Relaxed structures: Fm-3m Xe(110) on P63/mmc MgMoN2(10-12)

4 cells of Xe(110) on 3 of MgMoN2(10-12), with [1-10] along [1-210]; the film is strained by +0.7% and −4.9% in the plane and +3.4% along its normal. The learned potential PET-MAD placed the film on the substrate, for up to three pairs of terminations. DFT then relaxed up to 6 Å on each side of the interface, with the rest of the substrate held and the rest of the film rigid, and the same atoms of each slab alone.

The interface (Mg60Mo60N120Xe36), relaxed in r2SCAN+rVV10:
276
Lattice="8.7189 0 0 0 11.6483 0 0 0 57.6" pbc="T T F"
N 1.452 8.853 6.995
N 4.358 8.853 6.995
N 7.264 8.853 6.995
N 0 0.19 7.973
N 2.906 0.19 7.973
N 5.812 0.19 7.973
Mo 1.456 10.308 7.985
Mo 4.362 10.308 7.985
Mo 7.268 10.308 7.985
Mg 1.454 1.771 8.145
Mg 4.36 1.771 8.145
Mg 7.266 1.771 8.145
Mg 0 7.703 8.059
Mg 2.906 7.703 8.059
Mg 5.812 7.703 8.059
N 0.001 3.385 8.338
N 2.908 3.385 8.338
N 5.814 3.385 8.338
Mo 1.46 4.795 8.758
Mo 4.366 4.795 8.758
Mo 7.272 4.795 8.758
N 0 9.605 9.311
N 2.907 9.605 9.311
N 5.813 9.605 9.311
N 1.455 6.783 9.464
N 4.362 6.783 9.464
N 7.268 6.783 9.464
Mo 0.002 11.52 10.204
Mo 2.908 11.52 10.204
Mo 5.814 11.52 10.204
N 1.455 1.378 10.335
N 4.362 1.378 10.335
N 7.268 1.378 10.335
Mg 0.003 2.894 10.502
Mg 2.909 2.894 10.502
Mg 5.815 2.894 10.502
Mg 1.454 8.72 10.52
Mg 4.361 8.72 10.52
Mg 7.267 8.72 10.52
N 1.455 4.501 10.69
N 4.361 4.501 10.69
N 7.268 4.501 10.69
Mo 0.002 6.049 10.862
Mo 2.908 6.049 10.862
Mo 5.814 6.049 10.862
N 1.453 10.711 11.487
N 4.359 10.711 11.487
N 7.266 10.711 11.487
N 0.001 7.923 11.843
N 2.908 7.923 11.843
N 5.814 7.923 11.843
Mo 1.453 0.941 12.402
Mo 4.359 0.941 12.402
Mo 7.265 0.941 12.402
N 0 2.469 12.591
N 2.906 2.469 12.591
N 5.813 2.469 12.591
Mg 1.453 4.035 12.771
Mg 4.359 4.035 12.771
Mg 7.266 4.035 12.771
Mg 0 9.859 12.771
Mg 2.906 9.859 12.771
Mg 5.813 9.859 12.771
N 0 5.6 12.952
N 2.906 5.6 12.952
N 5.813 5.6 12.952
Mo 1.453 7.128 13.15
Mo 4.359 7.128 13.15
Mo 7.266 7.128 13.15
N 0 0.138 13.708
N 2.906 0.138 13.708
N 5.813 0.138 13.708
N 1.453 9.018 14.104
N 4.359 9.018 14.104
N 7.266 9.018 14.104
Mo 0 2.029 14.663
Mo 2.906 2.029 14.663
Mo 5.813 2.029 14.663
N 1.453 3.557 14.861
N 4.359 3.557 14.861
N 7.266 3.557 14.861
Mg 0 5.122 15.041
Mg 2.906 5.122 15.041
Mg 5.813 5.122 15.041
Mg 1.453 10.946 15.041
Mg 4.359 10.946 15.041
Mg 7.266 10.946 15.041
N 1.453 6.688 15.222
N 4.359 6.688 15.222
N 7.266 6.688 15.222
Mo 0 8.216 15.42
Mo 2.906 8.216 15.42
Mo 5.813 8.216 15.42
N 1.453 1.226 15.978
N 4.359 1.226 15.978
N 7.266 1.226 15.978
N 0 10.106 16.374
N 2.906 10.106 16.374
N 5.813 10.106 16.374
Mo 1.453 3.116 16.933
Mo 4.359 3.116 16.933
Mo 7.266 3.116 16.933
N 0 4.644 17.131
N 2.906 4.644 17.131
N 5.813 4.644 17.131
Mg 0 0.386 17.311
Mg 2.906 0.386 17.311
Mg 5.813 0.386 17.311
Mg 1.453 6.21 17.311
Mg 4.359 6.21 17.311
Mg 7.266 6.21 17.311
N 0 7.775 17.491
N 2.906 7.775 17.491
N 5.813 7.775 17.491
Mo 1.453 9.303 17.689
Mo 4.359 9.303 17.689
Mo 7.266 9.303 17.689
N 0 2.314 18.248
N 2.906 2.314 18.248
N 5.813 2.314 18.248
N 1.453 11.194 18.644
N 4.359 11.194 18.644
N 7.266 11.194 18.644
Mo 0 4.204 19.203
Mo 2.906 4.204 19.203
Mo 5.813 4.204 19.203
N 1.453 5.732 19.401
N 4.359 5.732 19.401
N 7.266 5.732 19.401
Mg 1.453 1.473 19.581
Mg 4.359 1.473 19.581
Mg 7.266 1.473 19.581
Mg 0 7.298 19.581
Mg 2.906 7.298 19.581
Mg 5.813 7.298 19.581
N 1.453 8.863 19.761
N 4.359 8.863 19.761
N 7.266 8.863 19.761
Mo 0 10.391 19.959
Mo 2.906 10.391 19.959
Mo 5.813 10.391 19.959
N 1.453 3.401 20.518
N 4.359 3.401 20.518
N 7.266 3.401 20.518
N 0 0.633 20.914
N 2.906 0.633 20.914
N 5.813 0.633 20.914
Mo 1.453 5.292 21.472
Mo 4.359 5.292 21.472
Mo 7.266 5.292 21.472
N 0 6.82 21.67
N 2.906 6.82 21.67
N 5.813 6.82 21.67
Mg 0 2.561 21.851
Mg 2.906 2.561 21.851
Mg 5.813 2.561 21.851
Mg 1.453 8.385 21.851
Mg 4.359 8.385 21.851
Mg 7.266 8.385 21.851
N 0 9.951 22.031
N 2.906 9.951 22.031
N 5.813 9.951 22.031
Mo 1.453 11.479 22.229
Mo 4.359 11.479 22.229
Mo 7.266 11.479 22.229
N 0 4.489 22.787
N 2.906 4.489 22.787
N 5.813 4.489 22.787
N 1.453 1.721 23.184
N 4.359 1.721 23.184
N 7.266 1.721 23.184
Mo 0 6.38 23.742
Mo 2.906 6.38 23.742
Mo 5.813 6.38 23.742
N 1.453 7.908 23.94
N 4.359 7.908 23.94
N 7.266 7.908 23.94
Mg 1.453 3.649 24.12
Mg 4.359 3.649 24.12
Mg 7.266 3.649 24.12
Mg 0 9.473 24.12
Mg 2.906 9.473 24.12
Mg 5.813 9.473 24.12
N 1.453 11.041 24.295
N 4.359 11.041 24.295
N 7.266 11.041 24.295
Mo 0 0.914 24.489
Mo 2.907 0.913 24.489
Mo 5.812 0.913 24.49
N 1.453 5.586 25.053
N 4.36 5.586 25.054
N 7.265 5.586 25.054
N -0.001 2.791 25.421
N 2.907 2.791 25.422
N 5.812 2.79 25.423
Mo 1.453 7.467 26.034
Mo 4.36 7.467 26.037
Mo 7.265 7.467 26.036
N -0.001 9.013 26.213
N 2.907 9.014 26.215
N 5.812 9.014 26.22
Mg 0 4.801 26.388
Mg 2.906 4.8 26.388
Mg 5.812 4.8 26.389
Mg 1.454 10.606 26.413
Mg 4.361 10.604 26.418
Mg 7.264 10.605 26.416
N 0 0.484 26.567
N 2.907 0.484 26.568
N 5.812 0.484 26.569
Mo 1.453 1.991 26.718
Mo 4.36 1.987 26.72
Mo 7.265 1.988 26.72
N 0.001 6.71 27.407
N 2.904 6.709 27.408
N 5.813 6.707 27.41
N 1.453 3.915 27.61
N 4.36 3.912 27.611
N 7.265 3.913 27.611
Mo 0.001 8.697 28.179
Mo 2.905 8.696 28.182
Mo 5.813 8.689 28.189
N 1.452 10.115 28.566
N 4.356 10.112 28.571
N 7.269 10.113 28.568
Mg 0 0.081 28.771
Mg 2.906 0.08 28.777
Mg 5.812 0.077 28.788
N 1.453 1.693 28.887
N 4.358 1.687 28.911
N 7.267 1.689 28.902
Mo 2.911 3.21 28.911
Mo 5.811 3.209 28.916
Mo 8.716 3.21 28.91
Mg 1.453 5.877 28.866
Mg 4.358 5.884 28.87
Mg 7.268 5.88 28.868
N 0.001 4.671 29.904
N 2.905 4.671 29.906
N 5.812 4.67 29.91
Xe 5.995 8.097 31.952
Xe 1.71 7.937 32.104
Xe 6.007 0.95 32.243
Xe 1.7 0.953 32.327
Xe 3.873 4.498 33.543
Xe 8.191 4.489 33.587
Xe 8.206 10.158 34.846
Xe 3.883 10.174 34.899
Xe 1.646 1.729 36.542
Xe 6.009 1.735 36.556
Xe 1.655 7.002 36.571
Xe 6.025 7.002 36.593
Xe 3.832 4.35 38.998
Xe 8.192 4.35 38.998
Xe 3.832 10.174 38.998
Xe 8.192 10.174 38.998
Xe 1.653 1.438 41.235
Xe 6.012 1.438 41.235
Xe 1.653 7.262 41.235
Xe 6.012 7.262 41.235
Xe 3.832 4.35 43.472
Xe 8.192 4.35 43.472
Xe 3.832 10.174 43.472
Xe 8.192 10.174 43.472
Xe 1.646 1.435 45.776
Xe 6.005 1.435 45.776
Xe 1.646 7.26 45.776
Xe 6.005 7.26 45.776
Xe 3.831 4.348 48.07
Xe 8.191 4.348 48.07
Xe 3.831 10.172 48.07
Xe 8.191 10.172 48.07
Xe 1.67 1.444 50.479
Xe 6.029 1.444 50.479
Xe 1.67 7.268 50.479
Xe 6.029 7.268 50.479

The strained slab of Fm-3m Xe(110) alone (Xe36), relaxed in r2SCAN+rVV10:
36
Lattice="8.7189 0 0 0 11.6483 0 0 0 32" pbc="T T F"
Xe 1.648 1.419 6.75
Xe 6.009 1.424 6.772
Xe 1.633 7.243 6.756
Xe 5.991 7.245 6.752
Xe 3.827 4.332 9.168
Xe 8.187 4.335 9.171
Xe 8.186 10.149 9.168
Xe 3.822 10.153 9.167
Xe 1.648 1.419 11.46
Xe 6.009 1.418 11.463
Xe 1.65 7.243 11.47
Xe 6.009 7.24 11.463
Xe 3.833 4.331 13.768
Xe 8.192 4.331 13.768
Xe 3.833 10.155 13.768
Xe 8.192 10.155 13.768
Xe 1.653 1.419 16.005
Xe 6.013 1.419 16.005
Xe 1.653 7.243 16.005
Xe 6.013 7.243 16.005
Xe 3.833 4.331 18.243
Xe 8.192 4.331 18.243
Xe 3.833 10.155 18.243
Xe 8.192 10.155 18.243
Xe 1.646 1.417 20.546
Xe 6.005 1.417 20.546
Xe 1.646 7.241 20.546
Xe 6.005 7.241 20.546
Xe 3.831 4.329 22.84
Xe 8.191 4.329 22.84
Xe 3.831 10.153 22.84
Xe 8.191 10.153 22.84
Xe 1.67 1.425 25.25
Xe 6.029 1.425 25.25
Xe 1.67 7.25 25.25
Xe 6.029 7.25 25.25
